Relaxed structures: Ga2SSe2

In Ga2SSe2, a fraction x of the Ga atoms was replaced by Al. Every composition used one cell of 10 atoms with 4 of these sites, and the atoms and the lattice relaxed.

Ga2SSe2 (Cm), relaxed in r2SCAN (VASP):
{"group": "Cm", "cell": {"a": 6.75, "b": 11.395, "c": 3.834, "beta": 124.61}, "sites": [["Ga", "4b", 0.0005, 0.1568, 0.0002], ["S", "2a", 0.2654, 0.5, 0.7665], ["Se", "4b", 0.277, 0.1589, 0.7768]]}

Ga2SSe2 (started in Cm), relaxed in PBEsol (GPAW) (doubtful: it relaxed to a cell whose proportions differ from the given one's by over 8%):
{"group": "Imm2", "cell": {"a": 3.818, "b": 11.317, "c": 5.476}, "sites": [["Ga", "4d", 0, 0.3429, 0.0001], ["S", "2b", 0, 0.5, 0.249], ["Se", "4d", 0, 0.1535, 0.2151]]}

AlGa3S2Se4 (P1), relaxed in PBEsol (GPAW) (doubtful: it relaxed to a cell whose proportions differ from the given one's by over 8%):
10
Lattice="1.9077 5.6588 2.7422 -1.9061 5.6562 -2.7381 -3.814 0.0015 5.4805" pbc="T T T"
S -1.904 5.636 1.408
Se -1.919 9.563 1.549
Se -1.905 1.766 1.561
Al -1.904 3.888 2.741
Ga -1.909 7.43 2.749
Se -3.801 3.913 4.281
Se -3.814 7.395 4.309
Ga -3.81 1.782 5.484
Ga -3.816 9.544 5.477
S -1.908 5.668 6.857

AlGaSSe2 (Cc), relaxed in LAK (VASP):
{"group": "Cc", "cell": {"a": 6.833, "b": 11.502, "c": 6.838, "beta": 110.78}, "sites": [["Al", "4a", 0.2517, 0.0924, 0.4994], ["Ga", "4a", 0.2496, 0.4058, 0.4981], ["S", "4a", 0.1379, 0.247, 0.6131], ["Se", "4a", 0.1332, 0.4113, 0.1112], ["Se", "4a", 0.1378, 0.0861, 0.118]]}

Al3GaS2Se4 (P1), relaxed in PBEsol (GPAW) (doubtful: it relaxed to a cell whose proportions differ from the given one's by over 8%):
10
Lattice="1.9027 5.6561 2.7462 -1.9034 5.6553 -2.7441 -3.8058 0.0013 5.4901" pbc="T T T"
Ga -0.003 1.768 0.004
S -1.901 5.664 1.441
Se -1.903 9.523 1.527
Se -1.918 1.782 1.551
Al -1.905 3.897 2.745
Al -1.901 7.426 2.754
Se -3.807 3.894 4.276
Se -3.792 7.433 4.292
Al -3.804 9.544 5.491
S -1.904 5.634 6.9

Al2SSe2 (Cm), relaxed in r2SCAN (VASP):
{"group": "Cm", "cell": {"a": 6.759, "b": 11.404, "c": 3.827, "beta": 124.48}, "sites": [["Al", "4b", 0.002, 0.1562, 0.0019], ["S", "2a", 0.2756, 0.5, 0.7759], ["Se", "4b", 0.2705, 0.1636, 0.7704]]}

Al2SSe2 (Cm), relaxed in PBEsol (GPAW) (doubtful: it relaxed to a cell whose proportions differ from the given one's by over 8%):
{"group": "Cm", "cell": {"a": 6.68, "b": 11.31, "c": 3.802, "beta": 124.69}, "sites": [["Al", "4b", 0.0006, 0.1559, 0.0005], ["S", "2a", 0.2623, 0.5, 0.7626], ["Se", "4b", 0.2785, 0.1583, 0.7784]]}

Al2SSe2 (Cm), relaxed in LAK (VASP):
{"group": "Cm", "cell": {"a": 6.808, "b": 11.49, "c": 3.866, "beta": 124.58}, "sites": [["Al", "4b", 0.4977, 0.3436, 0.9978], ["S", "2a", 0.2201, 0, 0.2195], ["Se", "4b", 0.232, 0.335, 0.2322]]}
